Relaxed surfaces of Fe2Co2Al7 (C2/m)

Miller indices refer to the conventional cell with roughly a = 6.2 Å, b = 7.5 Å, c = 6.5 Å, beta = 102.1°. A slab's termination, or an adsorbate's site, needn't be the most stable one. Unless it was free, the lattice is the bulk crystal's, which may come from another functional.

A (021) slab (28 Al, 8 Co and 8 Fe atoms, net moment 21.3 μB), relaxed in r2SCAN:
44
Lattice="6.1087 0 0 1.6685 7.3461 0 0 0 26.6616" pbc="T T F"
Al 1.852 2.195 7.256
Al 3.193 6.965 7.331
Al 6.528 6.54 7.893
Fe 6.279 3.927 8.042
Al 2.473 4.609 8.051
Co 6.12 1.163 8.411
Co 3.038 0.722 8.843
Al 4.303 2.763 8.913
Fe 4.579 5.415 8.883
Al 1.387 2.47 9.833
Al 2.829 6.928 9.932
Al 4.892 0.408 10.379
Al 6.506 4.984 10.393
Al 3.338 4.519 10.959
Fe 3.237 1.976 11.298
Co 4.714 6.52 11.441
Al 5.412 2.755 11.621
Co 1.68 6.202 12.033
Fe 1.485 3.436 12.159
Al 1.355 0.859 12.399
Al 4.395 0.479 13.021
Al 5.93 5.035 13.109
Al 3.382 2.968 13.641
Al 3.516 5.759 13.553
Al 6.422 2.588 14.262
Fe 0.183 0.012 14.502
Co 1.657 4.591 14.629
Al 2.365 0.693 15.04
Co 4.732 4.273 15.221
Fe 4.54 1.471 15.363
Al 6.108 6.275 15.702
Al 2.885 3.039 16.283
Al 2.94 5.81 16.269
Al 6.616 3.866 16.729
Al 0.282 0.978 16.828
Al 3.474 0.684 17.748
Co 4.74 2.725 17.819
Fe 4.867 5.378 17.779
Co 1.657 2.284 18.25
Al 6.972 6.184 18.61
Fe 3.167 6.867 18.62
Al 2.918 4.254 18.769
Al 6.253 3.828 19.33
Al 5.925 1.252 19.406

A (221) slab (35 Al, 10 Co and 10 Fe atoms, net moment 28.9 μB), relaxed in r2SCAN:
55
Lattice="4.8631 0 0 -0.7144 14.3642 0 0 0 23.3812" pbc="T T F"
Al 1.68 1.691 7.112
Al 0.935 11.324 7.116
Al 0.701 5.443 7.295
Fe 2.169 13.75 7.385
Al 3.196 3.971 7.518
Al 3.041 6.748 7.526
Co 1.922 8.975 7.49
Al 4.29 9.178 7.708
Fe 3.274 11.511 7.689
Co 4.074 1.565 7.791
Al -0.308 13.677 7.871
Al 0.659 3.057 9.144
Al 0.88 7.563 9.157
Co 1.754 0.668 9.411
Fe 1.941 5.3 9.491
Al 2.288 9.987 9.571
Al -0.213 11.349 9.579
Al 2.17 12.741 9.674
Fe 3.041 3.123 9.813
Co 3.274 7.652 9.807
Al 4.322 5.349 9.952
Al 4.126 0.853 10.051
Al -0.195 9.039 11.257
Al 0.07 13.538 11.27
Co 0.843 6.676 11.459
Fe 1.104 11.27 11.514
Al 2.005 1.656 11.611
Al 4.428 3.019 11.691
Al 1.988 4.383 11.771
Fe 2.175 9.133 11.867
Co 2.436 13.727 11.922
Al 3.208 6.865 12.111
Al 3.473 11.364 12.124
Al -0.133 5.186 13.33
Al 4.534 0.69 13.429
Fe 0.952 2.915 13.568
Co 0.005 12.751 13.575
Al 1.108 7.662 13.707
Al 3.492 9.054 13.803
Al 0.991 10.416 13.811
Fe 2.052 0.739 13.891
Co 2.239 5.371 13.97
Al 3.334 2.982 14.237
Al 2.398 12.84 14.225
Al 3.586 6.726 15.51
Co -0.081 4.474 15.591
Fe 0.004 8.892 15.692
Al 3.851 11.225 15.673
Al 0.797 2.068 15.863
Co 1.356 11.428 15.892
Al 0.237 13.655 15.855
Fe 1.109 6.653 15.996
Al 3.292 0.596 16.086
Al 2.312 4.347 16.269
Al 2.343 9.079 16.265

A (001) slab (14 Al, 4 Co and 4 Fe atoms, net moment 10.9 μB), relaxed in r2SCAN with the first 8 atoms held:
22
Lattice="4.8631 0 0 -1.0264 4.7535 0 0 0 25.2614" pbc="T T F"
Al 0.762 0.944 11.017
Co 3.139 1.392 11.456
Co 0.698 3.362 11.456
Al 3.075 3.81 11.895
Al 2.025 0.094 13.366
Al -0.336 2 13.366
Fe 2.034 2.52 13.766
Al 3.401 4.214 14.604
Al 2.996 1.198 7.092
Al 0.539 3.181 7.092
Fe 2.911 3.607 7.505
Al 0.489 0.606 8.184
Fe 1.831 2.269 9.219
Al 4.198 2.779 9.544
Al 1.83 4.69 9.544
Fe 0.939 1.164 15.468
Al 3.321 1.639 15.795
Al 0.901 3.592 15.795
Al 3.755 4.653 17.475
Co 2.324 0.303 17.633
Co -0.194 2.336 17.633
Al 2.168 2.686 18.044

A (131) slab (35 Al, 10 Co and 10 Fe atoms, net moment 28.2 μB), relaxed in r2SCAN with the first 19 atoms held:
55
Lattice="7.5332 0 0 3.6027 9.1013 0 0 0 24.1048" pbc="T T F"
Al 7.613 2.698 10.236
Fe 6.251 6.984 10.212
Fe 3.661 0.086 10.296
Al 2.299 4.373 10.273
Al 4.857 2.272 10.494
Co 3.491 6.63 10.513
Al 4.735 8.867 10.666
Al 7.434 5.303 11.316
Al 2.599 1.74 11.966
Co 3.842 3.976 12.119
Al 10.01 8.334 12.138
Fe 7.604 1.419 12.335
Fe 8.616 3.622 12.419
Al 5.035 6.233 12.359
Al 7.254 7.909 12.396
Co 4.844 1.064 12.636
Al 9.813 5.807 12.617
Al 6.088 3.301 12.789
Al 4.856 8.839 13.439
Al 8.636 7.435 7.068
Al 3.837 3.709 7.756
Al 7.576 1.405 7.888
Al 4.914 0.936 8.115
Fe 8.836 3.531 8.102
Co 4.892 5.977 8.08
Al 6.254 8.174 8.071
Fe 2.392 5.702 8.184
Al 7.267 5.358 8.393
Al 3.478 7.918 8.361
Co 6.046 3.151 8.494
Al 2.469 1.693 9.011
Al 8.772 7.284 9.86
Co 6.414 0.445 10.018
Al 5.079 4.778 10.1
Al 7.549 5.268 14.099
Al 3.898 2.745 14.263
Co 8.858 7.498 14.252
Al 6.38 0.733 14.427
Al 1.05 2.314 14.5
Fe 5.057 4.931 14.486
Fe 6.055 7.159 14.476
Al 3.633 0.232 14.666
Co 2.275 4.553 14.7
Al 3.564 6.79 14.987
Al 6.252 3.377 15.821
Co 2.649 1.868 16.227
Al 5.051 8.759 16.307
Al 8.82 6.166 16.39
Fe 9.823 8.461 16.472
Fe 7.38 1.465 16.623
Al 3.769 4.073 16.59
Al 5.949 6.043 16.623
Co 7.438 8.119 16.696
Al 8.68 3.574 16.882
Al 4.847 1.34 16.999

A (11-3) slab (42 Al, 12 Co and 12 Fe atoms, net moment 34.3 μB), relaxed in r2SCAN:
66
Lattice="4.8631 0 0 0.9135 14.6088 0 0 0 25.7019" pbc="T T F"
Al 4.595 9.456 7.108
Al 4.306 5.078 7.458
Al 1.16 13.661 7.457
Al 4.188 1.635 7.566
Fe 1.746 0.974 7.729
Co 1.893 5.696 7.654
Al 2.05 8.062 7.849
Al 2.346 11.207 7.803
Fe 4.734 11.648 8.012
Al 1.883 3.364 8.164
Co 4.523 7.393 8.187
Al 3.712 13.719 9.011
Co 1.048 9.867 9.354
Al 3.533 9.261 9.59
Al 4.29 3.385 9.677
Fe 0.8 5.328 9.665
Al 3.182 6.049 9.692
Fe 2.875 1.475 9.787
Al 0.5 0.813 9.918
Al 1.054 12.293 10.032
Co 3.516 11.641 10.225
Al 0.792 7.692 10.407
Al 1.878 3.458 11.115
Co 4.916 14.137 11.435
Al 2.566 13.574 11.626
Al 2.111 10.252 11.665
Fe 1.874 5.819 11.82
Al 3.249 7.714 11.848
Fe 4.607 9.616 11.813
Al 3.951 1.916 12.025
Al 4.366 5.137 11.98
Co 1.569 1.324 12.248
Al 4.625 11.981 12.515
Al 0.84 7.725 13.187
Co 2.982 3.773 13.454
Al 0.6 3.182 13.677
Al 1.099 14.569 13.722
Fe 0.857 10.091 13.889
Al 2.215 11.993 13.853
Fe 3.59 13.887 13.882
Al 3.353 9.454 14.037
Al 2.899 6.132 14.075
Co 0.548 5.569 14.267
Al 2.674 1.639 14.587
Al 4.672 12.014 15.295
Co 1.949 8.065 15.477
Al 4.41 7.413 15.67
Al 4.051 4.285 15.784
Fe 1.676 3.623 15.915
Al 0.261 1.712 16.025
Al 2.283 13.657 16.01
Fe 4.665 14.378 16.037
Al 1.932 10.446 16.112
Co 4.416 9.839 16.348
Al 1.752 5.987 16.691
Al 2.668 1.733 17.538
Co 0.942 12.314 17.515
Fe 0.73 8.058 17.69
Al 3.119 8.499 17.899
Al 3.414 11.644 17.853
Fe 2.805 4.123 17.972
Co 3.571 14.01 18.048
Al 0.363 3.462 18.136
Al 0.245 0.019 18.244
Al 4.305 6.045 18.245
Al 0.87 10.25 18.594

A (31-1) slab (42 Al, 12 Co and 12 Fe atoms, net moment 34.7 μB), relaxed in r2SCAN:
66
Lattice="7.5332 0 0 1.1537 9.875 0 0 0 27.3749" pbc="T T F"
Al 6.85 0.829 7.373
Al 7.567 7.009 7.902
Al 3.86 1.664 8.434
Fe 1.27 1.646 8.71
Co 1.213 8.938 8.661
Al 5.194 6.575 8.759
Fe 6.241 9.199 8.805
Al 2.447 6.888 8.989
Al 2.403 3.967 9.126
Al 3.573 9.317 9.249
Co 6.05 1.544 9.389
Al 7.577 3.194 10.339
Co 3.758 5.532 10.412
Al 7.525 7.826 10.472
Al 0.192 0.429 10.64
Al 4.826 3.258 10.692
Fe 1.117 5.563 10.716
Fe 5.046 8.006 10.733
Al 2.477 1.8 10.761
Al 4.848 0.404 11.101
Al 6.055 5.694 11.233
Co 2.253 7.999 11.212
Al 2.605 4.169 12.131
Co 6.37 1.856 12.293
Al 3.775 9.436 12.393
Al 3.836 6.698 12.499
Fe 7.609 4.352 12.554
Fe 3.724 1.948 12.786
Al 6.155 8.065 12.804
Al 1.072 6.688 12.997
Al 8.565 9.404 12.998
Co 4.842 4.393 13.059
Al 1.111 2.044 13.151
Al 5.198 0.571 14.224
Co 2.621 8.097 14.316
Al 6.431 3.086 14.377
Al 6.391 5.802 14.378
Fe 2.585 0.667 14.588
Al 1.307 4.425 14.571
Fe 7.386 8.138 14.821
Al 3.626 5.792 14.876
Al 3.687 3.054 14.982
Co 7.471 0.759 15.082
Al 4.858 8.321 15.244
Al 1.407 6.796 16.142
Co 5.209 4.491 16.163
Al 1.461 2.211 16.274
Al 3.832 0.815 16.614
Fe 2.416 4.483 16.642
Al 6.117 2.186 16.734
Fe 6.345 6.927 16.659
Al 2.637 9.232 16.683
Al 7.47 4.664 16.903
Co 3.705 6.958 16.963
Al 7.419 9.295 17.035
Co 0.259 1.071 17.986
Al 3.889 3.173 18.126
Al 5.059 8.523 18.249
Al 5.016 5.602 18.386
Fe 1.221 3.291 18.57
Al 2.268 5.915 18.616
Fe 5.039 0.969 18.665
Co 6.249 3.551 18.714
Al 2.449 0.951 18.941
Al 7.429 5.481 19.473
Al 6.992 1.786 20.002

A (130) slab (35 Al, 10 Co and 10 Fe atoms, net moment 28 μB), relaxed in r2SCAN:
55
Lattice="6.4471 0 0 1.9696 9.7161 0 0 0 25.2313" pbc="T T F"
Fe 2.79 2.347 7.185
Al 3.393 7.676 7.42
Al 0.784 1.029 7.601
Al 5.249 9.713 7.6
Al 2.769 4.683 7.715
Co 7.611 6.488 7.956
Al 5.536 5.108 8.282
Co 0.761 3.352 8.394
Al 7.651 8.838 8.438
Al 4.934 2.253 8.495
Fe 5.575 7.573 8.801
Fe 3.577 6.339 9.401
Al 2.295 1.952 9.622
Co 6.409 0.909 10.02
Al 1.373 5.23 9.958
Al 3.538 8.758 10.022
Al 3.841 4.174 10.232
Al 6.129 9.46 10.52
Co 7.721 7.617 10.591
Al 6.399 3.245 10.71
Al 5.527 6.389 11.029
Fe 4.277 2.085 11.221
Fe 2.239 0.82 11.747
Al 2.914 6.305 11.856
Al 1.996 9.453 12.187
Al 2.232 3.179 12.379
Co 7.137 5.077 12.353
Al 4.537 8.443 12.616
Co 6.413 2.092 12.879
Al 4.872 3.99 12.852
Al 7.077 7.433 13.045
Al 4.19 0.864 13.375
Fe 4.864 6.349 13.484
Fe 2.826 5.084 14.011
Al 1.576 0.78 14.202
Al 7.152 3.925 14.521
Co 7.799 9.268 14.64
Al 2.944 7.425 14.712
Al 3.263 2.995 14.999
Co 7.142 6.26 15.211
Al 5.536 8.127 15.21
Al 5.731 1.939 15.273
Al 4.809 5.217 15.609
Fe 3.527 0.831 15.83
Fe 3.498 9.312 16.43
Al 2.17 4.916 16.736
Co 6.343 3.817 16.837
Al 7.869 8.048 16.793
Al 1.567 2.061 16.949
Co 5.94 0.681 17.275
Al 4.335 2.486 17.517
Al 6.32 6.14 17.63
Al 3.825 7.172 17.632
Al 5.68 9.21 17.811
Fe 4.314 4.823 18.046

A (10-1) slab (35 Al, 10 Co and 10 Fe atoms, net moment 22.4 μB), relaxed in r2SCAN:
55
Lattice="7.5685 0 0 0 7.8708 0 0 0 26.3912" pbc="T T F"
Al 0 0.694 7.115
Fe 0 3.321 7.241
Al 0 5.805 7.847
Al 2.259 4.192 8.234
Al 5.31 4.192 8.234
Al 2.343 7.508 8.452
Al 5.225 7.508 8.452
Co 1.45 1.908 8.552
Co 6.119 1.908 8.552
Al 3.784 2.124 9.301
Fe 3.784 5.688 9.414
Fe 0 7.707 9.506
Al 0 3.452 9.667
Al 1.484 5.912 10.54
Al 6.085 5.912 10.54
Co 2.248 3.628 10.774
Co 5.321 3.628 10.774
Al 3.784 7.561 10.81
Al 1.509 1.321 10.861
Al 6.06 1.321 10.861
Al 3.784 5.111 11.931
Fe 0 7.404 11.912
Fe 3.784 1.722 11.972
Al 0 4.092 12.075
Al 2.267 7.838 13.128
Al 5.302 7.838 13.128
Al 0 1.563 13.196
Co 1.618 5.498 13.196
Co 5.95 5.498 13.196
Al 2.267 3.159 13.263
Al 5.302 3.159 13.263
Al 0 6.904 14.316
Fe 3.784 1.404 14.42
Fe 0 3.593 14.479
Al 3.784 5.886 14.46
Al 1.509 1.805 15.53
Al 6.06 1.805 15.53
Al 3.784 3.436 15.582
Co 2.248 7.368 15.617
Co 5.321 7.368 15.617
Al 1.484 5.085 15.852
Al 6.085 5.085 15.852
Al 0 7.545 16.724
Fe 0 3.29 16.886
Fe 3.784 5.308 16.977
Al 3.784 1.002 17.09
Co 1.45 1.218 17.839
Co 6.119 1.218 17.839
Al 2.343 3.489 17.939
Al 5.225 3.489 17.939
Al 2.259 6.805 18.157
Al 5.31 6.805 18.157
Al 0 5.191 18.545
Fe 0 7.675 19.15
Al 0 2.432 19.276

A (111) slab (42 Al, 12 Co and 12 Fe atoms, net moment 34.5 μB), relaxed in r2SCAN with the first 24 atoms held:
66
Lattice="8.5837 0 0 -0.1768 9.7246 0 0 0 24.6023" pbc="T T F"
Al 2.668 0.484 10.557
Al 2.579 5.346 10.557
Al 3.961 2.968 10.934
Al 3.873 7.831 10.934
Co 6.224 4.123 11.28
Co 6.136 8.985 11.28
Al 0.037 0.336 11.579
Al -0.052 5.199 11.579
Al 6.285 1.747 11.907
Al 6.197 6.609 11.907
Fe 8.515 2.828 12.232
Fe 8.426 7.691 12.232
Fe 2.068 3.969 12.37
Fe 1.98 8.831 12.37
Al 4.386 0.188 12.695
Al 4.298 5.051 12.695
Al 2.05 1.599 13.023
Al 1.962 6.461 13.023
Co 4.358 2.674 13.322
Co 4.27 7.537 13.322
Al 6.621 3.829 13.668
Al 6.533 8.691 13.668
Al 8.003 1.451 14.045
Al 7.915 6.314 14.045
Al 5.928 9.458 7.024
Al 7.288 2.035 7.432
Al 7.275 7.129 7.464
Co 0.845 3.161 7.946
Co 0.841 8.039 7.981
Al 3.179 4.189 8.141
Al 3.157 9.084 8.104
Al 1.02 0.784 8.195
Al 0.913 5.661 8.205
Fe 3.246 1.852 8.736
Fe 3.151 6.713 8.709
Fe 5.33 7.868 8.898
Fe 5.425 2.976 8.957
Al 7.622 4.165 9.179
Al 7.559 9.039 9.264
Al 5.236 5.483 9.421
Al 5.306 0.611 9.528
Co 7.5 6.593 9.841
Co 7.574 1.762 9.89
Al 1.308 2.802 10.204
Al 1.225 7.655 10.224
Al 0.691 3.995 14.398
Al 0.597 8.867 14.379
Co 3.008 5.035 14.713
Co 3.082 0.205 14.761
Al 5.276 6.187 15.075
Al 5.346 1.315 15.181
Al 2.847 7.483 15.339
Al 2.96 2.633 15.424
Fe 5.158 3.821 15.645
Fe 5.076 8.653 15.704
Fe 7.431 0.084 15.893
Fe 7.336 4.946 15.866
Al 1.086 1.136 16.397
Al 0.979 6.014 16.407
Al 7.403 2.609 16.461
Al 7.249 7.438 16.498
Co 0.981 8.483 16.621
Co 1.154 3.636 16.656
Al 3.131 9.393 17.138
Al 3.295 4.762 17.17
Al 4.477 7.064 17.578

A (13-2) slab (42 Al, 12 Co and 12 Fe atoms, net moment 34 μB), relaxed in r2SCAN:
66
Lattice="7.5332 0 0 -0.1285 9.9129 0 0 0 26.6785" pbc="T T F"
Al 7.346 9.007 7.347
Al 2.38 9.217 7.315
Al 4.836 9.279 8.033
Al 6.291 1.672 8.258
Fe 3.569 1.443 8.369
Co 1.111 0.916 8.59
Al 3.499 6.904 8.658
Fe 6.055 7.306 8.718
Co 1.283 7.825 8.913
Al 1.353 3.295 9.03
Al 4.011 3.786 8.965
Al 7.2 9.194 9.966
Al 2.581 9.614 9.951
Al 0.145 6.014 10.083
Al 6.333 3.693 10.193
Co 2.423 5.165 10.189
Fe 5.045 5.7 10.187
Al 4.959 1.086 10.579
Fe 0.003 1.643 10.589
Co 2.722 2.073 10.667
Al 5.017 8.049 10.947
Al 2.323 7.408 11.118
Al 3.957 4.038 11.726
Al 1.157 3.603 11.785
Fe 6.335 9.902 12.148
Co 3.533 9.449 12.199
Al 1.431 0.473 12.261
Al -0.067 7.859 12.302
Al 6.181 5.394 12.49
Fe 1.15 5.892 12.615
Co 3.93 6.347 12.62
Al 6.469 2.34 12.871
Al 3.714 1.825 13.004
Al 5.115 8.336 13.674
Al 2.359 7.821 13.807
Co 4.898 3.814 14.059
Fe 0.146 4.269 14.063
Al 2.648 4.767 14.188
Al 1.362 2.302 14.376
Al 7.397 9.687 14.418
Fe 2.493 0.259 14.53
Co 5.296 0.712 14.479
Al 0.139 6.558 14.893
Al 4.871 6.123 14.952
Al 6.505 2.753 15.56
Al 3.812 2.112 15.731
Co 6.106 8.088 16.012
Fe 1.292 8.518 16.09
Al 3.869 9.075 16.1
Fe 3.784 4.461 16.492
Co 6.406 4.996 16.49
Al 2.495 6.468 16.485
Al 1.151 4.147 16.595
Al 6.248 0.547 16.728
Al 1.628 0.967 16.712
Al -0.058 6.866 17.648
Al 4.817 6.375 17.714
Co 0.012 2.336 17.765
Fe 2.774 2.855 17.961
Al 5.329 3.257 18.021
Co 0.185 9.244 18.089
Fe 5.26 8.718 18.309
Al 2.538 8.489 18.421
Al 3.993 0.882 18.645
Al 1.482 1.154 19.332
Al 6.449 0.944 19.363

A (110) slab (21 Al, 6 Co and 6 Fe atoms, net moment 17.3 μB), relaxed in r2SCAN with the first 11 atoms held:
33
Lattice="4.8631 0 0 -0.8704 6.3881 0 0 0 27.7551" pbc="T T F"
Al 1.967 4.521 11.755
Al -0.435 3.194 12.171
Al 2.025 1.867 12.586
Al -0.109 5.796 13.027
Co 2.268 6.153 13.542
Fe 0.932 3.734 13.982
Al 4.528 1.545 14.464
Al 3.302 4.04 14.562
Fe 2.034 1.851 15.044
Co -0.172 5.821 15.484
Al 2.205 6.178 16
Al 0.694 3.857 7.301
Al 3.3 5.249 7.303
Al 3.17 2.6 7.978
Al 1.687 0.195 8.285
Co 4.072 0.566 8.934
Fe 1.957 4.499 9.237
Al 0.68 2.335 9.756
Al -0.511 4.797 9.884
Fe 3.046 2.667 10.415
Co 1.717 0.22 10.786
Al 4.096 0.598 11.342
Al 0.908 3.718 16.479
Al 3.377 2.442 16.845
Al 0.963 1.098 17.229
Al 3.722 5.02 17.829
Co 1.228 5.417 18.171
Fe -0.183 2.853 18.75
Al 3.33 0.869 19.08
Al 2.179 3.179 19.235
Fe 0.857 0.728 19.69
Co 2.872 5.23 20.182
Al 0.334 4.689 20.382

A (110) slab (42 Al, 12 Co and 12 Fe atoms, net moment 32.3 μB), relaxed in r2SCAN:
66
Lattice="6.4471 0 0 1.3131 9.6372 0 0 0 28.196" pbc="T T F"
Al 3.094 0.017 6.92
Al 2.048 2.285 7.532
Al 2.725 7.482 7.623
Al 6.591 4.245 7.932
Al 7.045 9.129 7.856
Co 7.065 6.671 8.548
Co 6.293 1.879 8.637
Fe 4.315 3.347 8.81
Fe 4.904 8.199 8.799
Al 2.262 5.013 9.297
Al 4.858 5.811 9.346
Al 1.51 0.142 9.356
Al 4.119 0.979 9.434
Fe 2.234 2.61 9.939
Fe 2.939 7.374 9.994
Co 6.411 4.21 10.417
Co 7.04 9.024 10.375
Al 7.168 6.612 10.92
Al 6.496 1.803 10.965
Al 4.217 3.387 11.328
Al 4.875 8.202 11.321
Al 2.591 1.138 11.743
Al 3.263 5.939 11.746
Al 1.588 3.715 12.148
Al 2.242 8.523 12.133
Al 5.091 0.437 12.619
Al 5.765 5.266 12.615
Co 5.783 2.866 13.132
Co 6.446 7.686 13.124
Fe 3.581 4.519 13.58
Fe 4.233 9.337 13.587
Al 0.915 1.249 14.032
Al 1.58 6.067 14.044
Al 3.554 2.128 14.152
Al 4.219 6.946 14.164
Fe 1.553 3.676 14.616
Fe 2.214 8.495 14.609
Co 5.135 0.509 15.072
Co 5.798 5.329 15.064
Al 5.816 2.929 15.581
Al 6.49 7.758 15.577
Al 3.546 4.48 16.048
Al 4.205 9.309 16.063
Al 1.871 2.256 16.45
Al 2.543 7.057 16.453
Al 0.917 4.807 16.867
Al 1.572 9.63 16.875
Al 5.086 6.391 17.231
Al 4.413 1.582 17.276
Co 5.17 3.984 17.779
Co 5.855 8.808 17.821
Fe 2.195 0.82 18.202
Fe 2.9 5.584 18.257
Al 1.015 7.216 18.762
Al 3.624 8.052 18.84
Al 6.723 2.383 18.85
Al 2.872 3.181 18.898
Fe 0.819 4.847 19.386
Fe 1.543 9.633 19.397
Co 4.516 1.523 19.648
Co 5.288 6.315 19.559
Al 4.99 3.95 20.264
Al 5.849 8.703 20.34
Al 2.409 0.713 20.573
Al 3.086 5.91 20.663
Al 2.04 8.177 21.276

A (111) slab (21 Al, 6 Co and 6 Fe atoms, net moment 17.5 μB), relaxed in r2SCAN with the first 13 atoms held:
33
Lattice="4.8631 0 0 0.156 8.5823 0 0 0 24.2258" pbc="T T F"
Al 2.025 1.338 10.181
Al 4.428 2.676 10.557
Al 1.967 4.014 10.934
Co 0.854 6.298 11.28
Al 4.528 0.043 11.579
Al 3.231 6.316 11.907
Fe 2.19 8.565 12.232
Fe 0.932 2.14 12.37
Al 4.754 4.389 12.695
Al 3.302 2.079 13.023
Co 2.268 4.406 13.322
Al 1.155 6.69 13.668
Al 3.557 8.028 14.045
Al 0.551 6.229 6.975
Al 3.045 7.271 7.397
Co 1.714 0.843 7.921
Al 0.712 3.255 8.106
Al 4.092 0.994 8.264
Fe 3.067 3.245 8.72
Fe 1.953 5.435 8.891
Al 0.875 7.677 9.269
Al 4.335 5.316 9.462
Co 3.265 7.605 9.867
Al 0.876 0.76 14.394
Co 4.729 3.1 14.727
Al 3.612 5.354 15.199
Al 2.319 2.975 15.369
Fe 1.123 5.199 15.635
Fe 4.904 7.405 15.886
Al 3.756 1.081 16.409
Al 2.39 7.418 16.462
Co 1.275 1.184 16.658
Al 0.326 3.338 17.098

A (101) slab (42 Al, 12 Co and 12 Fe atoms, net moment 35.3 μB), relaxed in r2SCAN:
66
Lattice="7.5685 0 0 0 9.7884 0 0 0 24.8514" pbc="T T F"
Al 0 5.903 7.147
Al 2.365 2.074 7.26
Al 5.203 2.074 7.26
Al 3.784 9.513 7.259
Fe 0 8.424 7.411
Fe 0 1.095 7.497
Co 2.185 4.612 7.625
Co 5.384 4.612 7.625
Al 2.28 7.203 7.792
Al 5.288 7.203 7.792
Al 0 3.49 7.945
Al 1.541 9.635 9.003
Al 6.028 9.635 9.003
Al 3.784 3.557 9.108
Fe 3.784 6.02 9.346
Co 1.536 2.366 9.537
Co 6.033 2.366 9.537
Al 0 7.316 9.478
Fe 3.784 8.447 9.592
Al 3.784 1.124 9.819
Al 1.486 4.903 9.853
Al 6.083 4.903 9.853
Al 0 1.18 11.007
Al 2.245 7.227 11.104
Al 5.324 7.227 11.104
Fe 0 3.667 11.37
Al 3.784 4.912 11.44
Co 2.228 9.767 11.381
Co 5.34 9.767 11.381
Fe 0 6.115 11.503
Al 2.288 2.51 11.816
Al 5.281 2.51 11.816
Al 0 8.568 11.921
Al 3.784 8.671 12.93
Al 1.496 4.94 13.035
Al 6.072 4.94 13.035
Fe 3.784 1.335 13.348
Al 0 2.537 13.412
Fe 3.784 3.782 13.481
Co 1.556 7.472 13.47
Co 6.013 7.472 13.47
Al 1.54 0.223 13.748
Al 6.029 0.223 13.748
Al 3.784 6.27 13.845
Al 2.299 2.547 14.998
Al 5.27 2.547 14.998
Al 0 6.326 15.032
Co 2.248 5.084 15.314
Co 5.32 5.084 15.314
Fe 0 8.791 15.26
Al 3.784 0.134 15.374
Fe 0 1.43 15.505
Al 0 3.893 15.743
Al 2.244 7.604 15.848
Al 5.325 7.604 15.848
Al 3.784 3.959 16.906
Al 1.504 0.247 17.059
Al 6.065 0.247 17.059
Co 1.599 2.838 17.226
Co 5.969 2.838 17.226
Fe 3.784 6.355 17.355
Fe 3.784 8.815 17.44
Al 1.419 5.376 17.592
Al 6.15 5.376 17.592
Al 0 7.725 17.592
Al 3.784 1.547 17.704

A (041) slab (42 Al, 12 Co and 12 Fe atoms, net moment 33.2 μB), relaxed in r2SCAN with the first 29 atoms held:
66
Lattice="6.1087 0 0 0.2827 13.1491 0 0 0 25.7951" pbc="T T F"
Al 3.51 6.451 10.694
Al 1.345 1.393 10.758
Co 0.283 12.511 10.878
Fe 1.853 8.242 11.233
Al 4.4 1.177 11.477
Al 3.378 3.764 11.471
Al 4.03 9.045 11.474
Fe 6.207 9.848 11.715
Co 1.669 5.579 12.07
Al 0.323 3.548 12.189
Al 4.55 11.639 12.253
Al 2.124 12.481 12.506
Al 6.068 7.423 12.57
Co 4.723 5.392 12.69
Fe 0.184 1.123 13.045
Al 2.361 1.926 13.286
Al 3.014 7.207 13.289
Al 1.992 9.794 13.283
Fe 4.539 2.729 13.527
Co 0.283 11.609 13.882
Al 5.046 9.578 14.001
Al 2.881 4.52 14.066
Al 0.456 5.361 14.318
Al 4.4 0.304 14.383
Co 3.337 11.422 14.502
Fe 4.907 7.153 14.857
Al 1.345 0.088 15.101
Al 0.323 2.675 15.095
Al 0.976 7.956 15.098
Al 0.516 7.553 7.285
Al 1.024 10.274 7.543
Fe 4.899 9.313 7.638
Al 0.155 4.967 7.978
Fe 3.246 11.06 8.149
Al 3.468 4.669 8.612
Co 4.743 6.713 8.611
Al 1.506 12.777 8.675
Al 4.738 0.233 8.809
Al 2.921 8.46 8.763
Al 5.558 2.754 9.219
Co 1.649 6.445 9.154
Fe 3.201 2.158 9.361
Al 5.14 10.874 9.647
Al 6.083 8.339 9.721
Fe 1.51 3.848 9.839
Al 1.963 10.63 10.313
Co 3.308 12.681 10.334
Al 5.891 5.56 10.497
Fe 3.153 8.742 15.386
Co 4.743 4.578 15.66
Al 1.465 10.557 15.815
Al 3.457 2.55 15.977
Al 5.19 11.438 16.075
Co 1.676 4.288 16.168
Al 2.986 6.305 16.192
Fe 3.198 0.004 16.724
Al 0.219 6.101 16.888
Al 5.06 8.701 16.93
Fe 1.515 1.664 17.21
Al 5.312 0.969 17.291
Co 3.294 10.476 17.421
Al 5.926 3.541 17.521
Al 1.728 8.542 17.617
Co 0.261 10.386 17.884
Al 1.562 12.319 17.994
Al 4.787 11.977 18.598
